Relaxed structures: Fm-3m Co2FeAl(110) on P63/mmc MnSb(10-10)

1 cell of Co2FeAl(110) on 1 of MnSb(10-10), with [1-10] along [1-210]; the film is strained by +3.4% and +2.1% in the plane and −3.0% along its normal. The learned potential PET-MAD placed the film on the substrate, for up to three pairs of terminations. DFT then relaxed up to 6 Å on each side of the interface, with the rest of the substrate held and the rest of the film rigid, and the same atoms of each slab alone.

The interface (6 Al, 12 Co, 6 Fe, 8 Mn and 8 Sb atoms), relaxed in r2SCAN+rVV10:
40
Lattice="4.1246 0 0 0 5.7632 0 0 0 38.4" pbc="T T F"
Sb 0 1.441 6.878
Mn 2.062 0 8.069
Mn 2.062 2.882 8.069
Sb 0 4.322 9.26
Sb 2.062 1.441 10.45
Mn 0 0 11.641
Mn 0 2.882 11.641
Sb 2.062 4.322 12.832
Sb 0 1.441 14.023
Mn 2.062 2.882 15.21
Mn 2.062 5.763 15.21
Sb 0 4.322 16.408
Sb 2.062 1.441 17.595
Mn 0 0.076 18.823
Mn 0 2.805 18.825
Sb 2.062 4.323 19.518
Al 0 1.441 21.33
Fe 0 4.322 21.447
Co 2.062 0.044 21.502
Co 2.062 2.838 21.502
Fe 2.062 1.441 23.419
Co 0 2.885 23.377
Al 2.062 4.322 23.421
Co 0 5.76 23.377
Co 2.062 0.003 25.381
Al 0 1.441 25.374
Co 2.062 2.879 25.381
Fe 0 4.323 25.366
Co 0 0 27.347
Fe 2.062 1.441 27.347
Co 0 2.882 27.347
Al 2.062 4.322 27.347
Co 2.062 0 29.283
Al 0 1.441 29.283
Co 2.062 2.882 29.283
Fe 0 4.322 29.283
Co 0 0 31.218
Fe 2.062 1.441 31.218
Co 0 2.882 31.218
Al 2.062 4.322 31.218

The strained slab of Fm-3m Co2FeAl(110) alone (6 Al, 12 Co and 6 Fe atoms), relaxed in r2SCAN+rVV10:
24
Lattice="4.1246 0 0 0 5.7632 0 0 0 23.04" pbc="T T F"
Co 2.059 0.001 6.583
Al 4.122 1.439 6.561
Co 2.059 2.877 6.584
Fe 4.122 4.32 6.682
Fe 2.06 1.439 8.531
Co 4.122 2.884 8.547
Co 4.122 5.757 8.547
Al 2.06 4.32 8.563
Co 2.061 0.002 10.517
Al 4.123 1.439 10.525
Co 2.061 2.875 10.517
Fe 4.123 4.32 10.526
Fe 2.062 1.438 12.488
Co 4.124 2.879 12.488
Al 2.062 4.32 12.488
Co 4.124 5.761 12.488
Al 4.124 1.438 14.423
Co 2.062 2.879 14.423
Fe 4.124 4.32 14.423
Co 2.062 5.761 14.423
Fe 2.062 1.438 16.358
Co 4.124 2.879 16.358
Al 2.062 4.32 16.358
Co 4.124 5.761 16.358
